Relaxed point defects in Ta3W5 (Im-3m)

Each is one defect in a periodic cell, named by the atoms that it adds and removes. Nearby atoms may have rearranged, and its site needn't be the most stable one. Unless it was free, the lattice is the bulk crystal's, which may come from another functional.

One interstitial Cl atom (ClTa24W40), relaxed in r2SCAN with the lattice free:
65
Lattice="6.4923 6.4429 -6.4428 6.4923 6.4486 6.4486 6.4923 -6.4428 6.4428" pbc="T T T"
Ta 6.493 6.446 -3.215
W 4.906 4.834 -1.613
W 8.138 4.847 -1.614
W 11.343 4.847 -1.614
W 8.119 8.053 -1.614
W 11.342 11.259 -1.611
Ta 9.74 3.238 0.014
Ta 6.565 3.269 0.047
Ta 12.916 3.269 0.047
Ta 9.74 6.458 -0.002
Ta 9.74 9.651 -0.012
W 4.894 1.615 1.607
W 8.139 1.609 1.626
W 11.342 1.609 1.626
W 14.587 1.615 1.607
W 4.866 4.832 1.608
W 8.122 4.834 1.61
W 11.359 4.834 1.61
W 11.398 8.055 1.608
W 11.359 11.277 1.613
Ta 3.248 0.01 3.215
Ta 6.496 0.003 3.227
Ta 9.74 0.011 3.234
W 3.248 3.209 3.218
Ta 6.494 3.213 3.229
W 9.74 3.224 3.233
Ta 12.987 3.213 3.229
Ta 9.74 6.392 3.166
Ta 13.057 6.395 3.173
Ta 13.05 9.698 3.192
W 8.083 -1.609 4.83
W 4.869 1.61 4.829
W 8.119 1.613 4.832
W 11.361 1.613 4.832
W 8.094 4.834 4.827
W 11.386 4.834 4.827
W 14.631 4.816 4.832
Cl 9.74 8.138 4.753
W 14.679 8.061 4.829
W 17.787 8.061 4.829
W 11.867 8.001 4.889
W 6.494 0.008 6.434
Ta 9.74 0.001 6.427
W 12.987 0.008 6.434
Ta 6.493 3.214 6.439
Ta 9.74 3.226 6.432
Ta 12.988 3.214 6.439
Ta 9.74 -3.167 6.493
Ta 9.74 6.406 6.484
W 13.067 6.397 6.494
Ta 16.233 6.432 6.458
W 19.398 6.397 6.494
W 8.138 1.613 8.038
W 11.343 1.613 8.038
W 8.122 -1.611 8.051
W 14.575 1.612 8.051
W 8.124 4.839 8.051
W 11.357 4.839 8.051
W 14.614 4.834 8.056
Ta 9.74 -0.015 9.647
Ta 12.916 -0.048 9.615
Ta 12.923 3.255 9.635
W 16.233 3.336 9.554
W 9.74 3.237 9.653
W 14.107 1.559 11.332
